Relaxed structures from a DFT study of interstitial Li at the threading screw (c-type) dislocation in GaN (P63mc)

They can include metastable forms and reference structures, such as a clean host or a free molecule. Learned potentials proposed many of the starting structures, and made any amorphous part.

The defect in the dipole's cell (Ga336LiN336, charge -3), relaxed in r2SCAN:
673
Lattice="17.5781 -19.2567 2.5678 20.6375 19.2567 -2.5087 0 0 10.3674" pbc="T T T"
N 16.975 10.517 -1.358
N 15.391 13.274 -1.431
N 20.151 10.536 -1.25
N 23.315 10.564 -1.294
N 24.891 13.341 -1.283
N 18.568 13.282 -1.217
N 21.727 13.318 -1.166
N 20.124 16.072 -0.965
N 23.289 16.096 -0.992
Ga 13.752 8.684 -0.936
Ga 26.506 8.764 -0.853
Ga 15.35 11.433 -0.828
Ga 15.347 5.939 -0.667
Ga 16.945 8.688 -0.696
Ga 23.329 8.729 -0.653
Ga 24.918 11.492 -0.717
Ga 24.921 5.993 -0.649
Ga 20.141 8.704 -0.599
Ga 18.545 11.436 -0.635
Ga 21.732 11.466 -0.597
Ga 16.953 14.171 -0.617
Ga 18.547 5.954 -0.51
Ga 21.739 5.971 -0.503
Ga 20.13 14.203 -0.475
Ga 23.318 14.227 -0.508
N 4.231 3.238 -0.25
Ga 16.961 3.208 -0.327
Ga 20.155 3.219 -0.274
Ga 23.34 3.238 -0.333
Ga 18.519 16.944 -0.273
Ga 21.7 16.965 -0.233
Ga 12.198 0.467 0.029
Ga 15.389 0.468 -0.002
Ga 18.578 0.47 0.008
Ga 21.755 0.48 0.013
Ga 24.91 0.509 -0.022
N 7.477 3.225 0.048
N 9.255 0.383 0.235
Ga 2.618 2.287 0.236
N 32.858 3.264 0.163
Ga 17.014 -2.278 0.331
Ga 23.391 -2.266 0.367
Ga 5.814 2.286 0.351
Ga 34.467 2.262 0.429
Ga 13.829 -2.275 0.494
N 9.043 5.941 0.489
Ga 26.568 -2.25 0.571
N 31.241 5.988 0.552
Ga 31.272 2.214 0.682
N 10.616 8.682 0.676
Ga 24.981 -5.028 0.76
N 8.943 -3.133 0.788
N 10.729 3.211 0.79
N 29.613 3.226 0.764
N 29.658 8.749 0.781
N 7.426 -5.906 0.937
Ga 12.245 -5.005 0.928
Ga 10.632 -2.231 0.948
Ga 9.042 2.383 0.854
Ga 7.386 5.024 0.863
Ga 32.884 5.051 0.946
N 12.223 5.932 0.957
N 28.072 5.981 0.999
N 13.795 8.675 1.019
Ga 28.145 -5.043 1.139
N 31.411 -3.203 1.067
Ga 8.979 7.765 1.136
N 26.485 8.744 1.101
N 15.396 11.405 1.124
Ga 10.651 -7.745 1.172
N 24.899 11.503 1.238
N 5.806 -3.155 1.322
N 15.378 5.907 1.29
N 24.915 5.953 1.306
N 16.972 8.666 1.258
N 23.321 8.717 1.302
N 18.572 11.421 1.317
N 17.015 14.13 1.334
Ga 29.742 -7.808 1.415
Ga 9.062 -4.967 1.381
N 34.564 -3.222 1.449
Ga 29.721 -2.292 1.413
N 13.809 3.128 1.435
N 26.527 3.163 1.377
Ga 10.579 5.016 1.377
Ga 29.724 5.033 1.405
N 18.562 5.921 1.444
N 20.15 8.686 1.354
N 21.732 11.472 1.357
N 23.309 14.254 1.446
Ga 7.473 -7.748 1.524
N 21.743 5.938 1.452
Ga 12.163 7.77 1.519
N 20.147 14.222 1.479
Ga 31.335 -5.058 1.636
N 16.984 3.158 1.63
N 23.351 3.178 1.624
Ga 28.117 7.819 1.594
Ga 13.757 10.513 1.62
N 7.156 -0.367 1.668
N 28.241 0.336 1.653
N 20.168 3.173 1.682
Ga 26.523 10.577 1.741
N 18.557 16.975 1.685
N 21.714 17.002 1.721
Ga 5.872 -5.019 1.796
N 32.95 -0.45 1.842
N 1.019 -0.409 1.849
N 4.155 -0.387 1.807
Ga 15.35 7.767 1.826
Ga 15.373 13.224 1.796
Ga 7.394 -2.246 1.895
N 36.08 -0.423 1.894
N 24.978 0.407 1.94
Ga 28.186 2.283 1.877
Ga 13.753 5.016 1.86
Ga 26.545 5.046 1.854
Ga 24.938 7.808 1.873
Ga 16.956 10.504 1.873
Ga 23.339 10.556 1.937
Ga 24.928 13.324 1.946
N 29.506 -0.382 1.974
N 12.25 0.275 1.988
N 15.419 0.39 1.954
N 18.597 0.415 1.963
N 21.783 0.422 1.97
Ga 18.551 7.776 1.992
Ga 21.749 7.792 2.009
Ga 20.154 10.522 1.983
Ga 18.571 13.234 2.02
Ga 32.946 -2.365 2.068
Ga 12.233 2.213 2.055
Ga 16.955 5.032 2.093
Ga 23.352 5.052 2.099
Ga 21.74 13.295 2.065
Ga 4.243 -2.274 2.19
N 2.603 2.353 2.193
Ga 20.156 5.043 2.166
Ga 23.319 16.059 2.236
N 15.393 -16.022 2.331
N 18.597 -16.022 2.26
N 17.022 -2.336 2.286
N 20.212 -2.326 2.261
N 23.409 -2.329 2.327
Ga 8.803 0.349 2.311
Ga 15.387 2.285 2.318
Ga 24.967 2.308 2.288
N 5.788 2.381 2.3
Ga 20.135 16.032 2.263
N 13.842 -2.362 2.445
Ga 18.575 2.297 2.398
Ga 21.768 2.305 2.399
N 34.437 2.339 2.394
N 16.996 -13.284 2.528
N 20.201 -13.286 2.518
N 18.617 -5.067 2.491
N 21.809 -5.067 2.527
N 26.629 -2.378 2.549
N 18.605 -10.546 2.62
N 17.015 -7.803 2.647
N 20.21 -7.808 2.62
N 15.424 -5.075 2.599
Ga 31.35 0.38 2.596
Ga 2.592 0.463 2.59
Ga 5.711 0.477 2.586
N 13.804 -13.258 2.716
N 23.412 -13.299 2.687
N 21.807 -10.552 2.684
N 15.41 -10.532 2.717
N 23.405 -7.813 2.745
N 24.998 -5.073 2.716
Ga 17.01 -0.451 2.706
Ga 26.573 -0.456 2.707
Ga 20.191 -0.445 2.703
Ga 23.38 -0.437 2.722
Ga 34.497 0.436 2.657
Ga 37.649 0.45 2.659
Ga 17.004 -16.974 2.812
N 13.817 -7.801 2.822
Ga 13.847 -0.46 2.765
N 8.948 2.27 2.809
N 31.236 2.274 2.785
N 7.413 5.058 2.817
N 25.004 -10.571 2.904
N 12.234 -5.081 2.88
N 10.678 -2.419 2.908
N 32.838 5.075 2.89
N 12.205 -10.517 2.956
N 26.584 -7.846 3.011
Ga 18.62 -3.197 2.983
Ga 21.803 -3.193 3.008
Ga 4.188 3.211 2.978
Ga 18.598 -14.223 3.075
Ga 21.782 -14.226 3.149
N 10.611 -7.756 3.129
N 28.162 -5.168 3.091
Ga 15.448 -3.204 3.079
Ga 10.717 -0.53 3.115
N 9.025 7.76 3.094
Ga 15.413 -14.224 3.166
Ga 20.195 -11.469 3.248
Ga 17.032 -5.952 3.217
Ga 20.208 -5.952 3.184
Ga 24.987 -3.186 3.162
Ga 17.014 -11.467 3.261
Ga 18.613 -8.711 3.268
Ga 21.791 -8.714 3.321
Ga 23.382 -5.954 3.298
N 9.009 -4.983 3.341
N 29.838 -2.701 3.32
Ga 7.367 3.176 3.263
Ga 32.826 3.178 3.318
N 10.626 4.974 3.337
Ga 23.374 -11.481 3.398
Ga 13.834 -11.446 3.434
Ga 15.434 -8.704 3.368
N 29.783 -7.837 3.37
Ga 13.856 -5.96 3.405
Ga 12.303 -3.229 3.38
N 29.655 5.008 3.364
Ga 24.96 -8.738 3.525
N 7.432 -7.743 3.48
N 12.206 7.744 3.477
N 28.074 7.803 3.546
Ga 12.241 -8.686 3.605
Ga 26.525 -6.008 3.58
N 31.416 -5.144 3.582
Ga 28.115 -3.349 3.638
N 13.793 10.512 3.576
Ga 10.653 -11.449 3.736
Ga 10.656 -5.919 3.749
Ga 8.976 5.917 3.714
N 26.489 10.573 3.694
Ga 28.145 -8.738 3.845
N 5.842 -4.974 3.753
N 28.015 2.234 3.843
N 13.802 4.98 3.817
N 26.48 5.032 3.808
Ga 31.287 5.957 3.784
N 15.383 7.753 3.781
N 24.905 7.799 3.826
N 16.973 10.52 3.826
N 15.383 13.278 3.75
Ga 9.064 -8.678 3.936
N 7.423 -2.168 3.854
Ga 29.558 -0.93 3.9
N 18.562 7.77 3.945
Ga 10.571 8.684 3.905
N 20.149 10.538 3.936
N 23.318 10.559 3.89
N 24.893 13.333 3.9
Ga 29.743 -6.004 3.987
Ga 9.078 -3.154 3.992
N 33.075 -2.5 3.988
N 12.249 2.174 3.998
Ga 10.568 3.137 3.988
Ga 29.706 3.163 4.021
N 16.976 5.006 4.047
N 21.736 7.787 3.961
Ga 29.702 8.735 4.009
N 18.556 13.291 3.974
N 21.724 13.318 4.019
N 4.249 -2.23 4.145
N 20.152 5.022 4.118
N 23.321 5.035 4.051
Ga 7.477 -5.918 4.164
N 24.899 2.277 4.239
Ga 12.155 5.922 4.185
Ga 28.121 5.968 4.21
Ga 13.752 8.685 4.248
N 20.111 16.078 4.218
N 23.284 16.095 4.192
Ga 31.366 -3.333 4.307
N 15.394 2.244 4.271
Ga 26.524 8.735 4.326
N 31.323 -0.362 4.353
N 18.572 2.263 4.352
N 21.744 2.273 4.352
Ga 15.347 11.436 4.355
Ga 5.891 -3.168 4.547
N 2.633 0.502 4.543
N 5.838 0.535 4.518
Ga 15.348 5.939 4.517
Ga 24.938 5.98 4.534
Ga 16.945 8.69 4.488
Ga 23.336 8.723 4.531
Ga 24.924 11.482 4.465
N 34.495 0.476 4.605
N 37.666 0.492 4.616
Ga 26.54 3.239 4.601
Ga 20.143 8.705 4.586
Ga 18.541 11.441 4.552
Ga 21.734 11.465 4.587
Ga 16.934 14.183 4.581
Ga 34.59 -3.355 4.707
N 13.781 -0.508 4.72
N 16.985 -0.489 4.66
N 20.166 -0.483 4.657
N 23.318 -0.483 4.675
N 26.386 -0.505 4.666
Ga 13.749 3.193 4.658
Ga 18.549 5.954 4.673
Ga 21.745 5.969 4.681
Ga 20.125 14.207 4.709
Ga 23.317 14.225 4.676
N 16.99 -16.915 4.772
Ga 23.346 3.236 4.849
N 18.605 -3.225 4.938
Ga 33.075 -0.769 4.89
Ga 7.498 -0.402 4.907
Ga 28.018 0.48 4.854
N 4.228 3.239 4.935
Ga 16.962 3.208 4.857
Ga 20.157 3.22 4.909
Ga 18.499 16.949 4.909
N 18.593 -14.175 5.029
N 15.398 -3.228 5.035
N 21.806 -3.226 4.964
Ga 4.248 -0.446 5.041
Ga 21.692 16.965 4.952
N 15.397 -14.181 5.122
N 21.789 -14.168 5.102
N 20.212 -5.965 5.138
N 25.008 -3.234 5.123
Ga 1.046 -0.461 5.08
Ga 36.084 -0.479 5.128
N 10.459 -0.405 5.096
N 17.001 -11.44 5.215
N 20.201 -11.44 5.201
N 18.608 -8.703 5.221
N 17.009 -5.961 5.171
Ga 12.197 0.466 5.214
Ga 15.388 0.467 5.182
Ga 18.575 0.47 5.192
Ga 21.748 0.481 5.198
Ga 24.891 0.508 5.167
N 7.476 3.227 5.233
N 15.405 -8.694 5.321
N 21.809 -8.71 5.275
N 23.413 -5.973 5.255
N 12.167 -3.197 5.342
N 32.785 3.343 5.294
N 23.401 -11.456 5.352
N 13.802 -11.431 5.386
N 13.798 -5.952 5.361
N 9.254 0.383 5.419
Ga 2.612 2.289 5.42
Ga 18.584 -16.052 5.49
N 25.005 -8.733 5.481
N 26.603 -5.988 5.539
Ga 17.012 -2.28 5.515
Ga 20.201 -2.277 5.489
Ga 5.813 2.287 5.535
Ga 15.395 -16.065 5.57
N 12.2 -8.686 5.561
N 28.214 -3.229 5.605
Ga 23.386 -2.267 5.553
Ga 34.377 2.293 5.612
Ga 20.185 -13.298 5.748
N 10.607 -11.449 5.694
N 10.59 -5.921 5.708
Ga 18.615 -5.03 5.721
Ga 13.828 -2.276 5.678
N 9.044 5.946 5.673
N 31.219 6.028 5.742
Ga 17.002 -13.302 5.758
N 28.193 -8.745 5.803
Ga 15.43 -5.029 5.83
Ga 21.799 -5.031 5.757
Ga 26.558 -2.25 5.757
Ga 13.825 -13.294 5.934
Ga 23.369 -13.309 5.915
Ga 15.423 -10.536 5.944
Ga 18.604 -10.543 5.851
Ga 21.788 -10.548 5.914
N 9.02 -8.684 5.891
Ga 17.021 -7.783 5.877
Ga 20.204 -7.788 5.851
N 29.784 -5.983 5.947
Ga 24.976 -5.029 5.946
N 10.618 8.694 5.861
Ga 23.387 -7.794 5.976
N 8.942 -3.137 5.971
Ga 31.027 0.392 6.044
Ga 9.042 2.384 6.038
N 10.728 3.214 5.973
N 29.489 3.381 5.963
Ga 7.387 5.027 6.047
N 29.647 8.768 5.965
Ga 24.972 -10.566 6.135
Ga 13.834 -7.777 6.053
N 7.427 -5.914 6.12
Ga 12.244 -5.009 6.111
Ga 10.631 -2.233 6.132
Ga 32.89 5.114 6.113
N 12.223 5.937 6.141
Ga 12.238 -10.529 6.182
Ga 26.561 -7.807 6.245
N 31.348 -3.198 6.248
N 28.011 6.048 6.158
N 13.795 8.686 6.203
Ga 28.138 -5.038 6.333
Ga 31.22 2.625 6.339
Ga 8.983 7.772 6.32
N 26.464 8.769 6.278
N 15.393 11.43 6.308
Ga 10.65 -7.754 6.355
N 16.968 8.677 6.442
N 24.889 11.512 6.419
N 5.804 -3.158 6.505
N 15.377 5.912 6.474
N 24.899 5.966 6.488
N 20.143 8.698 6.538
N 23.312 8.725 6.484
N 18.558 11.449 6.503
N 21.725 11.478 6.54
N 16.981 14.207 6.53
Ga 29.738 -7.81 6.598
Ga 9.061 -4.972 6.564
N 13.809 3.13 6.618
N 26.493 3.189 6.555
Ga 10.58 5.019 6.56
Ga 29.656 5.158 6.611
N 18.559 5.926 6.628
N 21.735 5.944 6.635
N 23.303 14.257 6.629
Ga 7.476 -7.758 6.707
N 34.519 -3.206 6.661
Ga 29.686 -2.297 6.672
Ga 12.164 7.776 6.703
N 20.139 14.231 6.661
Ga 31.325 -5.056 6.806
N 28.208 0.374 6.81
N 16.983 3.16 6.813
N 23.341 3.184 6.806
Ga 28.091 7.86 6.778
Ga 13.758 10.525 6.803
N 7.153 -0.369 6.851
N 32.822 -0.427 6.865
N 20.164 3.175 6.865
Ga 26.513 10.593 6.924
N 18.556 16.992 6.86
N 21.709 17.002 6.906
Ga 5.872 -5.023 6.979
N 1.002 -0.408 7.035
N 4.149 -0.388 6.991
Ga 13.753 5.019 7.043
Ga 26.528 5.07 7.04
Ga 15.349 7.772 7.009
Ga 15.366 13.25 6.985
Ga 7.391 -2.248 7.079
N 36.035 -0.411 7.084
N 29.497 -0.337 7.055
N 15.419 0.391 7.138
N 18.597 0.416 7.147
N 24.984 0.418 7.129
Ga 28.151 2.333 7.075
Ga 24.928 7.819 7.056
Ga 16.951 10.517 7.057
Ga 23.332 10.562 7.12
Ga 24.923 13.33 7.129
N 12.25 0.277 7.171
N 21.784 0.424 7.154
Ga 12.232 2.215 7.238
Ga 18.547 7.782 7.175
Ga 21.742 7.799 7.192
Ga 20.143 10.537 7.165
Ga 18.546 13.274 7.2
Ga 21.731 13.3 7.248
Ga 32.876 -2.296 7.261
Ga 16.954 5.035 7.277
Ga 20.151 5.046 7.349
Ga 23.343 5.058 7.282
N 18.585 -16.024 7.447
Ga 4.24 -2.276 7.373
N 20.217 -2.325 7.445
N 2.597 2.352 7.376
Ga 20.123 16.038 7.447
Ga 23.315 16.062 7.419
N 15.358 -16.031 7.531
N 17.024 -2.335 7.469
N 23.42 -2.324 7.512
Ga 8.801 0.348 7.494
Ga 15.387 2.286 7.501
Ga 24.956 2.319 7.474
N 5.785 2.38 7.483
N 13.842 -2.361 7.629
Ga 18.573 2.298 7.582
Ga 21.764 2.307 7.582
N 34.374 2.36 7.579
N 16.992 -13.285 7.713
N 20.2 -13.286 7.702
N 18.62 -5.066 7.674
N 21.816 -5.064 7.711
N 26.655 -2.342 7.737
N 18.606 -10.545 7.804
N 17.018 -7.8 7.829
N 20.214 -7.806 7.804
N 15.425 -5.073 7.782
Ga 34.41 0.425 7.814
Ga 2.583 0.462 7.774
Ga 5.707 0.476 7.769
Ga 37.625 0.452 7.847
N 23.414 -13.294 7.871
N 13.81 -13.232 7.886
N 15.414 -10.524 7.896
N 21.809 -10.549 7.868
N 23.412 -7.805 7.93
N 25.013 -5.056 7.901
Ga 13.848 -0.458 7.948
Ga 17.011 -0.45 7.889
Ga 20.193 -0.444 7.887
Ga 23.385 -0.432 7.905
Ga 26.593 -0.43 7.903
Ga 16.984 -16.973 7.998
N 13.818 -7.797 8.005
N 8.947 2.269 7.992
N 7.413 5.058 8
N 25.01 -10.557 8.09
N 12.204 -10.504 8.138
N 12.234 -5.079 8.063
N 10.678 -2.418 8.091
N 32.88 5.208 8.067
N 26.603 -7.807 8.199
Ga 18.623 -3.196 8.166
Ga 21.811 -3.189 8.191
N 31.177 2.778 8.224
Ga 4.185 3.209 8.161
Ga 15.404 -14.22 8.347
Ga 18.595 -14.222 8.258
Ga 21.783 -14.223 8.333
N 10.61 -7.75 8.312
N 28.21 -5.057 8.292
Ga 15.449 -3.202 8.263
Ga 25.014 -3.17 8.345
Ga 10.717 -0.528 8.297
Li 31.815 1.01 8.259
N 9.027 7.762 8.277
Ga 17.013 -11.466 8.444
Ga 20.197 -11.468 8.431
Ga 17.034 -5.95 8.4
Ga 20.213 -5.95 8.367
Ga 7.365 3.176 8.446
Ga 15.438 -8.697 8.55
Ga 18.615 -8.709 8.452
Ga 21.797 -8.71 8.505
Ga 23.395 -5.945 8.482
N 9.007 -4.98 8.524
N 10.626 4.974 8.52
Ga 23.38 -11.473 8.582
Ga 13.839 -11.426 8.614
N 29.787 -7.809 8.556
Ga 13.857 -5.956 8.588
Ga 12.304 -3.226 8.563
N 29.945 -2.414 8.628
Ga 32.888 3.367 8.594
N 29.579 5.185 8.559
Ga 24.974 -8.718 8.708
N 7.426 -7.734 8.663
N 12.207 7.745 8.66
N 28.047 7.864 8.733
Ga 12.242 -8.676 8.788
Ga 26.566 -5.954 8.759
N 31.42 -5.087 8.76
N 13.796 10.512 8.759
Ga 10.648 -11.416 8.925
Ga 10.655 -5.913 8.933
N 5.838 -4.971 8.937
Ga 28.219 -3.21 8.851
Ga 8.976 5.918 8.898
N 26.479 10.596 8.879
Ga 28.152 -8.723 9.029
N 7.422 -2.167 9.038
N 27.991 2.31 9.014
N 13.802 4.981 9.001
N 26.46 5.066 8.997
Ga 31.28 6.002 8.96
N 15.383 7.753 8.964
N 24.896 7.814 9.011
Ga 9.06 -8.664 9.12
Ga 29.894 -0.5 9.081
N 18.561 7.769 9.128
N 21.733 7.788 9.144
Ga 10.572 8.686 9.088
Ga 29.757 -5.972 9.173
Ga 9.078 -3.152 9.175
N 33.005 -2.251 9.214
N 12.249 2.175 9.181
Ga 10.568 3.138 9.171
Ga 29.631 3.344 9.184
N 16.975 5.006 9.231
N 23.312 5.038 9.235
Ga 29.696 8.757 9.193
Ga 7.475 -5.912 9.348
N 4.247 -2.229 9.329
N 20.149 5.022 9.302
N 24.891 2.285 9.427
Ga 12.155 5.923 9.368
Ga 28.076 6.045 9.413
Ga 31.402 -3.287 9.504
N 15.394 2.245 9.454
N 18.571 2.263 9.536
N 21.741 2.273 9.536
Ga 5.89 -3.166 9.731
N 2.634 0.501 9.726
N 5.838 0.534 9.701
N 16.986 -0.488 9.844
N 20.17 -0.481 9.841
N 34.496 0.488 9.79
N 37.667 0.494 9.799
Ga 13.748 3.193 9.841
Ga 26.522 3.261 9.782
Ga 34.527 -3.237 9.868
N 13.781 -0.507 9.903
N 23.331 -0.48 9.857
N 26.429 -0.486 9.864
N 16.976 -16.914 9.955
Ga 28.078 0.49 10.037
N 31.33 0.483 9.987
N 18.607 -3.222 10.121
N 21.81 -3.224 10.147
Ga 7.498 -0.402 10.09
N 18.594 -14.175 10.212
N 15.4 -3.225 10.218
Ga 32.891 -0.495 10.247
Ga 4.248 -0.446 10.224
N 15.396 -14.173 10.303
N 21.789 -14.169 10.286
N 20.214 -5.963 10.321
N 25.017 -3.228 10.305
Ga 1.045 -0.461 10.261
Ga 36.073 -0.477 10.299
N 10.46 -0.404 10.278
N 17.004 -11.437 10.399
N 20.203 -11.44 10.384
N 18.61 -8.7 10.405
N 17.012 -5.956 10.354
N 23.417 -5.971 10.438
N 23.403 -11.456 10.535
N 15.413 -8.678 10.503
N 21.811 -8.709 10.459
N 13.8 -5.945 10.544
N 12.168 -3.194 10.525
N 13.82 -11.385 10.568
Ga 15.378 -16.065 10.739
Ga 18.578 -16.053 10.672
N 12.202 -8.669 10.744
N 25.008 -8.729 10.663
N 26.611 -5.981 10.715
Ga 20.203 -2.276 10.672
N 28.238 -3.214 10.793
Ga 17.006 -13.301 10.94
Ga 20.185 -13.299 10.931
N 10.607 -11.404 10.88
N 10.591 -5.914 10.892
Ga 18.618 -5.027 10.905
Ga 21.802 -5.029 10.94
Ga 18.607 -10.542 11.034
N 28.198 -8.74 10.986
Ga 20.206 -7.786 11.034
Ga 15.432 -5.026 11.013
Ga 23.369 -13.309 11.097
Ga 13.863 -13.232 11.128
Ga 15.439 -10.514 11.131
Ga 21.789 -10.548 11.097
N 9.017 -8.664 11.075
Ga 17.027 -7.775 11.062
N 29.799 -5.975 11.13
Ga 13.838 -7.768 11.236
Ga 23.389 -7.793 11.158
Ga 24.973 -10.566 11.316
Ga 12.244 -10.509 11.368
Ga 26.563 -7.805 11.424
